Relaxed point defects in CuAsSe (Pbcn)

Each is one defect in a periodic cell, named by the atoms that it adds and removes. Nearby atoms may have rearranged, and its site needn't be the most stable one. Unless it was free, the lattice is the bulk crystal's, which may come from another functional.

Cu in place of one As atom (As47Cu49Se48), relaxed in HSE06:
144
Lattice="0 -13.5713 0 11.7849 -6.7857 0 0 0 19.2654" pbc="T T T"
Se 1.949 -12.267 0.238
Se 3.937 -8.874 0.248
Se 1.946 -5.475 0.243
Se 3.939 -15.663 0.251
As 5.706 -12.388 0.337
As 0.182 -8.984 0.341
As 5.693 -5.591 0.31
As 0.176 -2.206 0.329
Cu 7.877 -16.03 0.617
Cu 9.795 -12.628 0.621
Cu 7.867 -9.248 0.602
Cu 9.798 -5.838 0.61
Cu 3.927 -15.712 2.646
Cu 1.948 -12.329 2.626
Cu 3.925 -8.93 2.643
Cu 1.939 -5.547 2.635
As 11.603 -15.99 2.809
As 6.059 -12.595 2.815
As 11.601 -9.214 2.797
As 6.049 -5.798 2.781
Se 7.824 -16.074 3.019
Se 9.834 -12.675 3.018
Se 7.824 -9.318 2.995
Se 9.848 -5.898 3.003
Se 3.927 -6.653 3.448
As 0.171 -13.658 3.53
Se 3.926 -13.439 3.459
Se 1.934 -10.054 3.453
Se 1.934 -3.268 3.453
As 5.706 -10.261 3.559
As 0.151 -6.855 3.561
As 5.708 -3.467 3.559
Cu 7.826 -7.041 3.707
Cu 9.819 -17.204 3.812
Cu 7.839 -13.808 3.816
Cu 9.819 -10.408 3.82
Cu 3.866 -13.76 5.84
Cu 1.919 -10.345 5.835
Cu 3.878 -6.992 5.826
Cu 1.946 -3.594 5.832
As 11.579 -6.848 6.035
As 6.029 -17.027 6.085
As 11.575 -13.632 6.073
As 6.024 -10.241 6.089
Se 7.731 -6.689 6.078
Se 9.804 -16.778 6.179
Se 7.793 -13.415 6.199
Se 9.816 -10.023 6.194
Se 1.877 -12.621 6.646
Se 3.927 -9.26 6.65
Se 1.888 -5.868 6.64
Se 3.931 -2.473 6.645
Cu 9.728 -19.103 6.765
As 5.669 -5.799 6.837
As 0.161 -2.383 6.842
As 5.667 -12.581 6.851
As 0.148 -9.169 6.885
Cu 7.813 -15.695 7.002
Cu 9.798 -12.289 6.996
Cu 7.814 -8.912 7.004
Cu 2.228 -12.856 8.957
Cu 3.867 -9.205 9.04
Cu 1.978 -5.819 9.02
Cu 3.87 -2.43 9.041
Se 9.807 -19.158 9.133
As 11.608 -15.838 9.317
As 6.028 -12.379 9.329
As 11.566 -8.957 9.314
As 6.091 -5.58 9.307
Se 7.846 -15.666 9.392
Se 9.824 -12.303 9.386
Se 7.828 -8.902 9.391
Se 3.899 -11.466 9.917
Se 1.903 -8.061 9.89
Se 3.943 -4.702 9.87
Cu 11.601 -18.105 10.032
As 5.71 -14.795 9.991
As 5.708 -7.987 9.977
As 0.152 -4.592 9.977
Se 1.913 -1.347 10.007
Cu 8.011 -17.967 10.187
Cu 9.833 -14.538 10.251
Cu 7.859 -11.159 10.252
Cu 9.752 -7.679 10.254
Cu 3.958 -11.424 12.325
Cu 1.989 -8.076 12.268
Cu 4.006 -4.662 12.26
As 11.748 -17.984 12.354
As 6.104 -14.567 12.448
As 6.108 -7.774 12.443
Cu 1.965 -1.312 12.447
As 11.618 -11.177 12.453
Se 7.919 -17.87 12.599
Se 7.878 -11.086 12.647
Se 9.903 -7.659 12.626
Se 9.868 -14.529 12.654
Se 3.985 -13.719 13.089
Se 3.985 -6.933 13.083
Se 1.988 -3.613 13.106
As 0.221 -13.466 13.229
Se 2.019 -10.3 13.159
As 5.772 -10.123 13.196
As 0.174 -6.741 13.191
As 5.805 -3.357 13.171
Cu 9.988 -16.85 13.436
Cu 7.898 -13.366 13.441
Cu 9.849 -9.92 13.442
Cu 7.9 -6.556 13.437
Cu 3.949 -13.351 15.465
Cu 1.988 -9.945 15.519
Cu 3.947 -6.559 15.458
Cu 1.979 -3.165 15.466
As 6.097 -16.903 15.705
As 11.631 -13.505 15.713
As 6.084 -10.107 15.72
As 11.633 -6.715 15.727
Se 9.858 -17.09 15.825
Se 7.86 -13.71 15.822
Se 9.859 -10.302 15.823
Se 7.859 -6.929 15.816
Se 3.978 -4.29 16.245
Se 1.951 -14.472 16.269
Se 3.983 -11.09 16.276
Se 1.952 -7.668 16.275
As 5.731 -14.567 16.458
As 0.186 -11.156 16.475
As 5.725 -7.771 16.461
As 0.189 -4.373 16.463
Cu 9.849 -14.818 16.64
Cu 7.868 -11.435 16.625
Cu 9.847 -8.024 16.645
Cu 7.876 -4.654 16.627
Cu 3.9 -4.326 18.641
Cu 1.985 -14.523 18.658
Cu 3.913 -11.119 18.663
Cu 1.983 -7.731 18.663
As 11.605 -18.16 18.938
As 6.077 -14.77 18.94
As 11.6 -11.38 18.933
As 6.073 -7.976 18.938
Se 9.837 -14.878 19.038
Se 7.843 -11.494 19.021
Se 9.83 -8.097 19.038
Se 7.841 -4.702 19.022

Cu in place of one As atom (As47Cu49Se48, charge -1, atomic moments summing to 0.8 μB), relaxed in HSE06:
144
Lattice="0 -13.5713 0 11.7849 -6.7857 0 0 0 19.2654" pbc="T T T"
Se 3.942 -15.658 0.246
Se 1.951 -12.262 0.233
Se 3.937 -8.866 0.242
Se 1.946 -5.467 0.235
As 5.707 -12.382 0.327
As 0.184 -8.977 0.33
As 5.695 -5.587 0.301
As 0.175 -2.2 0.322
Cu 7.876 -16.023 0.606
Cu 9.798 -12.619 0.609
Cu 7.866 -9.243 0.595
Cu 9.801 -5.83 0.605
Cu 3.927 -15.706 2.642
Cu 1.942 -12.327 2.622
Cu 3.928 -8.92 2.638
Cu 1.936 -5.537 2.629
As 11.601 -15.978 2.797
As 6.062 -12.587 2.805
As 11.597 -9.204 2.793
As 6.051 -5.79 2.773
Se 7.821 -16.061 3.003
Se 9.832 -12.665 2.999
Se 7.827 -9.307 2.984
Se 9.846 -5.886 2.996
Se 1.933 -10.047 3.437
Se 3.928 -6.642 3.439
Se 1.931 -3.257 3.447
As 0.165 -13.65 3.532
Se 3.928 -13.431 3.45
As 5.709 -10.255 3.552
As 0.149 -6.845 3.55
As 5.71 -3.46 3.554
Cu 7.828 -7.032 3.706
Cu 9.818 -17.186 3.803
Cu 7.842 -13.795 3.812
Cu 9.82 -10.401 3.821
Cu 3.872 -13.739 5.836
Cu 1.924 -10.323 5.826
Cu 3.881 -6.981 5.823
Cu 1.941 -3.577 5.832
As 11.576 -6.831 6.044
As 6.03 -17.012 6.083
As 11.577 -13.614 6.059
As 6.034 -10.229 6.081
Se 7.734 -6.668 6.072
Se 9.814 -16.761 6.161
Se 7.799 -13.41 6.191
Se 9.819 -10.004 6.191
Se 1.881 -12.601 6.632
Se 3.937 -9.25 6.636
Se 1.898 -5.851 6.619
Se 3.932 -2.452 6.634
Cu 9.734 -19.085 6.779
As 5.678 -12.567 6.842
As 5.669 -5.783 6.83
As 0.164 -2.363 6.843
As 0.158 -9.138 6.856
Cu 7.82 -15.693 7.002
Cu 9.803 -12.28 6.992
Cu 7.818 -8.892 7.001
Cu 2.213 -12.843 8.947
Cu 3.87 -9.195 9.031
Cu 1.976 -5.808 9.014
Cu 3.862 -2.404 9.034
Se 9.796 -19.162 9.146
As 11.634 -15.867 9.285
As 6.037 -12.37 9.321
As 11.557 -8.957 9.319
As 6.088 -5.566 9.303
Se 7.855 -15.66 9.391
Se 9.821 -12.295 9.388
Se 7.818 -8.902 9.387
Se 3.906 -11.461 9.89
Se 1.921 -8.046 9.863
Se 3.94 -4.679 9.854
Cu 11.636 -18.114 10.004
As 5.715 -14.783 9.972
As 5.705 -7.976 9.963
As 0.158 -4.58 9.954
Se 1.905 -1.328 10.005
Cu 8.002 -17.963 10.185
Cu 9.876 -14.553 10.219
Cu 7.864 -11.152 10.246
Cu 9.748 -7.683 10.246
Cu 1.991 -8.088 12.247
Cu 4.005 -4.662 12.245
As 11.738 -18.008 12.329
Cu 3.96 -11.412 12.292
As 6.104 -14.564 12.432
As 11.621 -11.182 12.434
As 6.11 -7.77 12.429
Cu 1.961 -1.306 12.448
Se 7.921 -17.862 12.598
Se 9.881 -14.542 12.63
Se 7.88 -11.092 12.641
Se 9.894 -7.667 12.63
Se 3.987 -13.708 13.076
Se 2.013 -10.311 13.139
Se 3.986 -6.933 13.07
Se 1.988 -3.614 13.097
As 0.21 -13.467 13.231
As 5.774 -10.122 13.175
As 0.184 -6.746 13.162
As 5.803 -3.353 13.154
Cu 10.001 -16.854 13.427
Cu 7.912 -13.38 13.425
Cu 9.859 -9.929 13.43
Cu 7.9 -6.549 13.426
Cu 3.945 -6.559 15.446
Cu 3.945 -13.347 15.453
Cu 1.987 -9.952 15.487
Cu 1.983 -3.161 15.455
As 6.097 -16.899 15.689
As 11.636 -13.503 15.69
As 6.083 -10.104 15.703
As 11.634 -6.714 15.726
Se 9.863 -17.087 15.822
Se 7.862 -13.708 15.809
Se 9.863 -10.3 15.815
Se 7.861 -6.926 15.807
Se 3.981 -4.29 16.239
Se 1.954 -14.471 16.269
Se 3.984 -11.087 16.271
Se 1.952 -7.673 16.263
As 5.73 -14.564 16.443
As 5.726 -7.77 16.448
As 0.194 -4.374 16.448
As 0.192 -11.155 16.469
Cu 9.856 -14.812 16.626
Cu 7.869 -11.431 16.609
Cu 9.85 -8.02 16.637
Cu 7.878 -4.648 16.613
Cu 3.901 -4.322 18.636
Cu 1.984 -14.522 18.655
Cu 3.914 -11.113 18.659
Cu 1.982 -7.722 18.652
As 11.606 -18.154 18.929
As 6.078 -14.763 18.926
As 11.601 -11.373 18.918
As 6.073 -7.97 18.926
Se 9.839 -14.872 19.025
Se 7.842 -11.488 19.007
Se 9.83 -8.091 19.03
Se 7.842 -4.697 19.011

Cu in place of one As atom (As47Cu49Se48, charge -2), loosely relaxed in HSE06:
144
Lattice="0 -13.5713 0 11.7849 -6.7857 0 0 0 19.2654" pbc="T T T"
Se 1.944 -12.269 0.238
Se 3.94 -8.867 0.243
Se 1.947 -5.469 0.242
Se 3.948 -15.661 0.256
As 5.704 -12.385 0.329
As 0.179 -8.983 0.336
As 5.702 -5.589 0.313
As 0.175 -2.2 0.331
Cu 7.877 -16.024 0.607
Cu 9.794 -12.619 0.6
Cu 7.867 -9.245 0.603
Cu 9.798 -5.83 0.615
Cu 1.926 -12.325 2.63
Cu 3.932 -8.903 2.64
Cu 1.933 -5.519 2.637
Cu 3.926 -15.694 2.651
As 11.594 -15.957 2.806
As 6.059 -12.571 2.809
As 11.589 -9.183 2.801
As 6.057 -5.776 2.79
Se 7.812 -16.04 3.003
Se 9.825 -12.643 2.989
Se 7.817 -9.274 2.994
Se 9.838 -5.865 3.008
Se 1.935 -10.034 3.415
Se 3.93 -6.626 3.444
Se 3.925 -13.415 3.451
Se 1.924 -3.237 3.452
As 0.149 -13.636 3.564
As 5.708 -10.238 3.556
As 0.142 -6.821 3.556
As 5.71 -3.447 3.565
Cu 9.811 -17.156 3.816
Cu 7.842 -13.772 3.817
Cu 9.809 -10.379 3.823
Cu 7.828 -7.001 3.763
Cu 3.871 -13.725 5.839
Cu 1.93 -10.305 5.806
Cu 3.885 -6.973 5.828
Cu 1.931 -3.549 5.843
As 6.032 -16.998 6.095
As 11.588 -13.601 6.058
As 6.043 -10.223 6.08
As 11.557 -6.804 6.088
Se 7.75 -6.632 6.122
Se 9.84 -16.778 6.178
Se 7.803 -13.407 6.199
Se 9.816 -9.995 6.194
Se 1.875 -12.58 6.618
Se 3.947 -9.247 6.632
Se 1.907 -5.825 6.611
Se 3.933 -2.435 6.633
As 5.681 -12.559 6.845
As 0.179 -9.111 6.836
As 5.664 -5.77 6.844
Cu 9.741 -19.075 6.938
As 0.153 -2.343 6.859
Cu 7.841 -15.7 7.009
Cu 9.81 -12.28 6.997
Cu 7.817 -8.881 6.999
Cu 2.126 -12.745 8.959
Cu 3.88 -9.201 9.033
Cu 1.978 -5.787 9.012
Cu 3.851 -2.388 9.042
As 11.715 -15.904 9.257
As 6.035 -12.375 9.325
As 11.542 -8.968 9.336
As 6.087 -5.551 9.316
Se 9.758 -5.633 9.271
Se 7.869 -15.655 9.399
Se 9.821 -12.296 9.398
Se 7.793 -8.938 9.386
Se 3.91 -11.457 9.897
Se 1.974 -8.004 9.851
Se 3.94 -4.658 9.857
As 0.164 -4.578 9.942
Cu 11.693 -18.114 9.982
As 5.72 -14.787 9.962
As 5.7 -7.973 9.959
Se 1.888 -1.285 9.969
Cu 7.962 -17.943 10.215
Cu 9.95 -14.598 10.153
Cu 7.866 -11.173 10.252
Cu 9.718 -7.759 10.254
Cu 1.996 -8.122 12.237
As 11.722 -18.059 12.319
Cu 3.954 -11.421 12.294
Cu 3.99 -4.679 12.252
As 6.102 -14.581 12.427
As 11.631 -11.211 12.423
As 6.114 -7.784 12.43
Cu 1.953 -1.303 12.389
Se 7.904 -17.873 12.623
Se 9.893 -14.567 12.591
Se 9.887 -7.714 12.649
Se 7.873 -11.121 12.65
Se 3.982 -13.726 13.068
Se 1.994 -10.343 13.149
Se 3.984 -6.955 13.07
As 0.193 -6.776 13.135
Se 1.984 -3.606 13.085
As 0.198 -13.493 13.234
As 5.772 -10.138 13.175
As 5.788 -3.364 13.162
Cu 9.997 -16.872 13.406
Cu 7.929 -13.422 13.408
Cu 9.866 -9.98 13.428
Cu 7.905 -6.571 13.425
Cu 3.94 -13.373 15.448
Cu 3.943 -6.586 15.446
Cu 1.981 -3.191 15.45
Cu 1.99 -9.98 15.489
As 6.086 -16.913 15.692
As 11.636 -13.52 15.669
As 6.081 -10.122 15.704
As 11.635 -6.739 15.733
Se 9.865 -17.111 15.812
Se 7.862 -13.733 15.802
Se 9.862 -10.321 15.818
Se 7.859 -6.942 15.811
Se 3.978 -4.313 16.25
Se 1.956 -14.5 16.278
Se 3.988 -11.112 16.276
Se 1.946 -7.694 16.267
As 5.729 -14.579 16.442
As 5.727 -7.787 16.449
As 0.195 -4.398 16.448
As 0.193 -11.177 16.464
Cu 9.861 -14.833 16.615
Cu 7.866 -11.456 16.602
Cu 9.849 -8.042 16.641
Cu 7.874 -4.66 16.609
Cu 3.905 -4.327 18.643
Cu 1.987 -14.53 18.661
Cu 3.909 -11.118 18.663
Cu 1.98 -7.727 18.656
As 11.601 -18.155 18.931
As 6.08 -14.765 18.925
As 11.601 -11.374 18.919
As 6.076 -7.974 18.926
Se 9.837 -14.876 19.013
Se 7.836 -11.487 19.002
Se 9.828 -8.092 19.037
Se 7.842 -4.697 19.009

Se in place of one As atom (As47Cu48Se49, charge +1), relaxed in r2SCAN:
144
Lattice="0 -13.5713 0 11.7849 -6.7857 0 0 0 19.2654" pbc="T T T"
Se 3.932 -15.697 0.293
As 5.703 -12.367 0.321
Se 1.967 -12.289 0.291
As 0.205 -8.959 0.333
Se 3.923 -8.901 0.291
As 5.703 -5.582 0.322
Se 1.961 -5.512 0.284
As 0.196 -2.196 0.333
Cu 7.898 -16.002 0.562
Cu 9.783 -12.611 0.575
Cu 7.894 -9.217 0.553
Cu 9.788 -5.811 0.581
Cu 3.92 -15.7 2.688
Cu 1.96 -12.309 2.683
Cu 3.919 -8.911 2.688
Cu 1.961 -5.52 2.677
As 11.595 -15.942 2.825
As 6.08 -12.548 2.816
As 11.595 -9.161 2.83
As 6.079 -5.764 2.818
Se 7.856 -15.985 2.95
Se 7.863 -9.197 2.943
Se 9.826 -12.596 2.956
Se 9.826 -5.805 2.96
As 0.168 -13.572 3.547
Se 3.92 -13.436 3.482
As 5.72 -10.185 3.526
Se 1.954 -10.045 3.483
As 0.172 -6.783 3.542
Se 3.92 -6.647 3.483
As 5.718 -3.402 3.534
Se 1.955 -3.258 3.486
Cu 9.804 -17.116 3.767
Cu 7.865 -13.736 3.755
Cu 9.803 -10.338 3.766
Cu 7.866 -6.95 3.755
Cu 3.913 -13.728 5.866
Cu 1.977 -10.336 5.873
Cu 3.914 -6.938 5.866
Cu 1.977 -3.554 5.874
As 6.059 -16.966 6.085
As 11.606 -13.569 6.084
Se 7.848 -13.439 6.143
As 6.061 -10.181 6.076
Se 9.809 -10.037 6.148
As 11.609 -6.791 6.095
Se 7.847 -6.651 6.144
Se 9.81 -16.823 6.151
Se 1.965 -12.587 6.669
Se 3.938 -9.198 6.673
Se 1.964 -5.803 6.675
Se 3.933 -2.412 6.676
As 5.705 -12.552 6.802
As 0.188 -9.142 6.789
As 5.704 -5.765 6.81
As 0.187 -2.369 6.805
Cu 9.812 -19.088 6.945
Cu 9.809 -12.301 6.942
Cu 7.847 -8.914 6.949
Cu 7.847 -15.701 6.953
Cu 2.01 -12.606 9.054
Cu 3.891 -9.208 9.054
Cu 2.006 -5.817 9.061
Cu 3.886 -2.424 9.058
Se 9.819 -19.072 9.343
Se 7.843 -15.692 9.347
As 11.592 -15.738 9.28
As 6.083 -12.365 9.298
Se 9.813 -12.287 9.336
As 11.592 -8.977 9.3
Se 7.846 -8.914 9.341
As 6.089 -5.574 9.305
As 0.213 -11.355 9.905
Se 3.934 -11.447 9.917
Se 1.975 -8.052 9.922
As 5.697 -7.991 9.943
Se 3.934 -4.662 9.92
As 0.202 -4.594 9.945
Se 1.966 -1.264 9.917
As 5.689 -14.776 9.951
Cu 7.892 -17.93 10.204
Cu 9.78 -14.524 10.165
Cu 7.884 -11.156 10.196
Cu 9.775 -7.749 10.17
Cu 3.953 -11.436 12.307
Cu 1.991 -8.036 12.315
Cu 3.935 -4.648 12.312
Cu 1.964 -1.261 12.313
As 11.63 -17.899 12.397
As 11.597 -11.205 12.441
As 6.081 -7.816 12.439
As 6.067 -14.587 12.452
Se 9.752 -7.824 12.534
Se 7.849 -17.943 12.589
Se 9.834 -14.564 12.556
Se 7.852 -11.175 12.58
Se 3.928 -13.692 13.135
Se 0.168 -13.518 13.142
Se 1.99 -10.303 13.112
Se 3.953 -6.911 13.128
Se 1.965 -3.525 13.117
As 5.738 -10.181 13.185
As 0.182 -6.776 13.168
As 5.725 -3.388 13.189
Cu 9.817 -16.802 13.389
Cu 7.878 -13.44 13.395
Cu 9.791 -10.026 13.383
Cu 7.877 -6.649 13.37
Cu 3.925 -13.414 15.523
Cu 1.978 -10.028 15.501
Cu 3.922 -6.626 15.514
Cu 1.98 -3.25 15.502
As 6.072 -16.958 15.737
As 11.618 -13.576 15.718
As 6.07 -10.178 15.736
Se 9.85 -17.121 15.776
Se 7.876 -13.721 15.781
Se 9.833 -10.326 15.771
Se 7.855 -6.918 15.77
As 11.63 -6.821 15.861
Se 1.97 -14.565 16.347
Se 3.926 -11.16 16.318
Se 1.96 -7.767 16.305
Se 3.933 -4.376 16.319
As 5.708 -7.814 16.45
As 0.192 -4.422 16.45
As 5.717 -14.599 16.454
As 0.203 -11.213 16.474
Cu 9.836 -14.852 16.585
Cu 7.866 -11.455 16.576
Cu 9.795 -8.07 16.601
Cu 7.872 -4.657 16.579
Cu 2.008 -14.538 18.74
Cu 3.901 -11.135 18.709
Cu 2.005 -7.752 18.69
Cu 3.895 -4.361 18.708
As 6.098 -14.772 18.949
As 11.585 -11.395 18.946
As 6.09 -7.986 18.945
As 11.595 -18.161 18.97
Se 9.831 -14.849 18.978
Se 7.872 -11.454 18.968
Se 9.832 -8.049 18.985
Se 7.87 -4.664 18.972

Se in place of one As atom (As47Cu48Se49, charge -1), relaxed in r2SCAN:
144
Lattice="0 -13.5713 0 11.7849 -6.7857 0 0 0 19.2654" pbc="T T T"
Se 3.963 -15.698 0.294
As 5.727 -12.371 0.308
Se 2.038 -12.325 0.334
As 0.23 -8.972 0.304
Se 3.927 -8.906 0.29
As 5.702 -5.583 0.316
Se 1.977 -5.517 0.291
As 0.223 -2.198 0.309
Cu 7.903 -16.003 0.526
Cu 9.83 -12.636 0.564
Cu 7.898 -9.187 0.573
Cu 9.851 -5.825 0.585
Cu 3.93 -15.696 2.683
Cu 1.982 -12.314 2.72
Cu 3.924 -8.917 2.685
Cu 1.961 -5.523 2.676
As 11.603 -15.94 2.803
As 6.095 -12.545 2.808
As 11.612 -9.164 2.809
As 6.076 -5.762 2.812
Se 7.869 -15.987 2.927
Se 9.842 -12.596 2.95
Se 7.863 -9.181 2.961
Se 9.852 -5.807 2.964
Se 3.945 -13.439 3.503
As 5.724 -10.184 3.53
Se 1.956 -10.04 3.494
As 0.18 -6.788 3.545
Se 3.919 -6.654 3.483
As 5.725 -3.399 3.521
Se 1.964 -3.262 3.492
As 0.189 -13.585 3.562
Cu 7.879 -13.735 3.74
Cu 9.818 -17.112 3.761
Cu 9.814 -10.33 3.751
Cu 7.872 -6.926 3.759
Cu 3.904 -13.712 5.889
Cu 1.967 -10.338 5.884
Cu 3.894 -6.943 5.863
Cu 1.969 -3.553 5.882
As 6.049 -16.963 6.068
Se 9.813 -16.819 6.144
As 11.606 -13.575 6.096
Se 7.839 -13.419 6.13
As 6.056 -10.179 6.086
Se 9.809 -10.021 6.138
As 11.613 -6.792 6.109
Se 7.838 -6.642 6.147
Se 1.958 -12.579 6.722
Se 3.928 -9.2 6.677
Se 1.958 -5.805 6.701
Se 3.927 -2.407 6.675
As 5.696 -12.541 6.821
As 0.186 -9.145 6.819
As 5.679 -5.758 6.78
As 0.184 -2.367 6.824
Cu 9.814 -19.083 6.94
Cu 7.837 -15.692 6.911
Cu 9.81 -12.291 6.924
Cu 7.841 -8.91 6.953
Cu 1.984 -12.582 9.122
Cu 3.883 -9.21 9.061
Cu 1.996 -5.833 9.094
Cu 3.892 -2.413 9.062
Se 9.835 -19.099 9.328
As 11.585 -15.753 9.312
Se 7.851 -15.668 9.3
As 6.081 -12.36 9.322
Se 9.799 -12.259 9.315
As 11.586 -8.98 9.322
Se 7.842 -8.887 9.347
As 6.058 -5.578 9.263
Se 3.93 -11.441 9.944
Se 1.97 -8.069 9.948
Se 3.921 -4.656 9.921
Se 1.967 -1.266 9.924
Cu 7.885 -17.934 10.045
As 5.698 -14.775 9.956
As 0.182 -11.356 10.006
As 5.678 -7.983 9.952
As 0.189 -4.6 9.961
Cu 9.782 -14.501 10.128
Cu 7.878 -11.127 10.205
Cu 9.783 -7.75 10.21
Cu 3.903 -11.446 12.346
Cu 3.93 -4.662 12.322
Cu 1.973 -1.264 12.32
Se 7.799 -18.021 12.404
As 6.097 -14.63 12.446
Cu 1.967 -8.062 12.351
As 11.557 -17.964 12.516
Se 9.787 -14.524 12.509
As 11.584 -11.222 12.455
As 6.054 -7.807 12.456
Se 7.824 -11.145 12.587
Se 9.838 -7.781 12.6
Se 3.954 -13.729 13.114
Se 1.952 -3.53 13.104
As 0.182 -13.555 13.186
Se 1.954 -10.321 13.179
As 5.696 -10.172 13.201
Se 3.928 -6.913 13.164
As 0.147 -6.803 13.171
As 5.759 -3.431 13.185
Cu 9.679 -16.803 13.264
Cu 7.874 -6.639 13.349
Cu 7.853 -13.413 13.398
Cu 9.798 -10.04 13.393
Se 9.014 -16.723 15.519
Cu 3.957 -13.476 15.507
Cu 1.937 -3.247 15.489
Cu 1.949 -10.143 15.584
Cu 3.86 -6.511 15.576
As 6.383 -16.997 15.676
As 11.578 -13.63 15.725
Se 7.855 -7.07 15.714
As 11.662 -6.797 15.75
Se 7.8 -13.447 15.797
Se 9.843 -10.304 15.784
As 6.009 -10.115 15.76
Se 1.983 -14.583 16.312
Se 3.938 -11.225 16.325
Se 1.946 -7.816 16.285
Se 3.898 -4.26 16.302
As 5.798 -14.639 16.386
As 0.19 -4.462 16.416
Se 0.09 -11.235 16.521
As 5.636 -7.757 16.459
Cu 9.69 -14.723 16.556
Cu 9.865 -8.058 16.602
Cu 7.835 -11.252 16.666
Cu 8.005 -4.956 16.687
Cu 2.035 -14.549 18.695
Cu 3.925 -11.139 18.703
Cu 2.016 -7.739 18.66
Cu 3.906 -4.366 18.667
Se 9.844 -14.869 18.949
As 6.117 -14.77 18.899
As 11.613 -11.401 18.92
As 6.091 -7.98 18.938
As 11.686 -18.205 18.988
Se 7.906 -11.435 19.037
Se 9.849 -8.063 18.989
Se 7.904 -4.699 19.015

Se in place of one As atom (As47Cu48Se49, charge -3), relaxed in r2SCAN:
144
Lattice="0 -13.5713 0 11.7849 -6.7857 0 0 0 19.2654" pbc="T T T"
Se 3.909 -15.686 0.301
As 5.681 -12.373 0.302
Se 1.93 -12.291 0.287
Se 3.9 -8.911 0.293
As 5.69 -5.592 0.301
Se 1.946 -5.514 0.296
As 0.198 -2.184 0.319
As 0.197 -8.965 0.411
Cu 7.879 -9.2 0.509
Cu 7.892 -15.982 0.567
Cu 9.791 -12.604 0.569
Cu 9.795 -5.802 0.567
Cu 3.917 -15.688 2.693
Cu 1.936 -12.302 2.676
Cu 3.889 -8.891 2.684
Cu 1.946 -5.498 2.687
As 6.061 -12.532 2.799
As 11.589 -9.137 2.815
As 6.072 -5.755 2.794
As 11.576 -15.872 2.866
Se 7.834 -9.184 2.906
Se 7.853 -15.959 2.955
Se 9.822 -12.567 2.958
Se 9.825 -5.791 2.959
Se 3.906 -13.42 3.482
As 5.683 -10.176 3.5
Se 1.931 -10.033 3.487
Se 3.909 -6.628 3.487
As 5.716 -3.394 3.525
Se 1.944 -3.237 3.511
As 0.159 -13.565 3.559
As 0.166 -6.727 3.622
Cu 9.788 -10.3 3.736
Cu 7.863 -6.935 3.723
Cu 9.803 -17.1 3.768
Cu 7.854 -13.696 3.755
Cu 3.905 -13.705 5.869
Cu 1.966 -10.28 5.881
Cu 3.906 -6.908 5.879
Cu 1.974 -3.523 5.905
As 6.03 -10.167 6.042
As 6.073 -16.97 6.065
As 11.602 -13.497 6.123
Se 7.831 -13.414 6.146
Se 9.824 -10.013 6.119
As 11.618 -6.771 6.12
Se 7.853 -6.611 6.11
Se 9.806 -16.808 6.156
Se 1.971 -12.546 6.67
Se 3.931 -9.168 6.711
Se 1.975 -5.768 6.742
Se 3.963 -2.402 6.668
As 5.686 -12.525 6.815
As 0.176 -9.098 6.802
Cu 7.826 -8.897 6.822
As 5.711 -5.76 6.828
Cu 7.839 -15.683 6.95
As 0.185 -2.341 6.854
Cu 9.821 -19.076 6.965
Cu 9.78 -12.258 6.963
Cu 3.959 -2.501 9.039
Cu 2.005 -12.6 9.067
Cu 3.943 -9.187 9.114
Cu 1.998 -5.81 9.143
Se 7.835 -8.994 9.182
Se 7.861 -15.683 9.341
As 11.602 -15.746 9.277
As 6.086 -12.37 9.316
As 6.125 -5.621 9.333
Se 9.823 -19.097 9.361
Se 9.828 -12.3 9.352
As 11.601 -8.946 9.359
Se 2.06 -1.308 9.799
Se 3.937 -11.45 9.924
As 0.219 -11.343 9.925
Se 1.986 -8.066 9.941
Se 3.971 -4.701 9.948
As 5.701 -14.792 9.967
As 5.801 -8.039 10.02
As 0.195 -4.57 10.005
Cu 7.908 -17.931 10.2
Cu 9.807 -14.541 10.2
Cu 7.893 -11.162 10.21
Cu 9.721 -7.79 10.178
Cu 2.067 -14.738 12.209
Cu 3.957 -11.405 12.32
Cu 1.978 -8.025 12.327
As 11.708 -18.034 12.401
Se 8.968 -8.138 12.407
Cu 3.876 -4.694 12.367
As 6.059 -14.657 12.483
Se 0.07 -13.569 12.527
As 11.6 -11.174 12.499
As 6.461 -7.862 12.502
Se 7.872 -17.86 12.585
Se 9.846 -14.611 12.589
Se 7.786 -11.43 12.577
Se 3.963 -13.666 13.122
Se 2.025 -10.275 13.127
Se 3.904 -6.935 13.089
Se 1.984 -3.413 13.083
As 5.806 -10.205 13.165
As 0.19 -6.791 13.179
As 5.676 -3.437 13.195
Cu 9.923 -16.867 13.396
Cu 9.678 -10.179 13.379
Cu 7.874 -13.62 13.476
Cu 7.955 -6.339 13.684
Cu 3.852 -6.644 15.426
Cu 3.891 -13.454 15.52
Cu 1.931 -10.084 15.521
Cu 1.984 -3.249 15.483
As 11.632 -6.725 15.597
As 6.045 -16.998 15.738
As 11.621 -13.6 15.713
As 6.071 -10.203 15.709
Se 9.871 -17.141 15.785
Se 7.877 -13.75 15.847
Se 9.832 -10.309 15.774
Se 7.898 -6.953 15.952
Se 1.924 -14.57 16.315
Se 3.92 -11.188 16.303
Se 1.948 -7.806 16.334
Se 3.905 -4.419 16.341
As 5.685 -14.631 16.446
As 5.662 -7.821 16.392
As 0.195 -4.438 16.417
As 0.198 -11.315 16.507
Cu 9.858 -14.887 16.587
Cu 7.875 -11.453 16.575
Cu 9.967 -8.026 16.585
Cu 7.875 -4.643 16.582
Cu 1.988 -14.539 18.688
Cu 3.873 -11.15 18.69
Cu 1.968 -7.766 18.711
Cu 3.882 -4.353 18.726
As 6.08 -14.781 18.938
As 11.583 -11.382 18.921
As 6.055 -7.997 18.892
As 11.565 -18.096 18.976
Se 9.837 -14.848 18.989
Se 7.864 -11.459 18.976
Se 9.833 -8.057 18.992
Se 7.861 -4.65 18.998
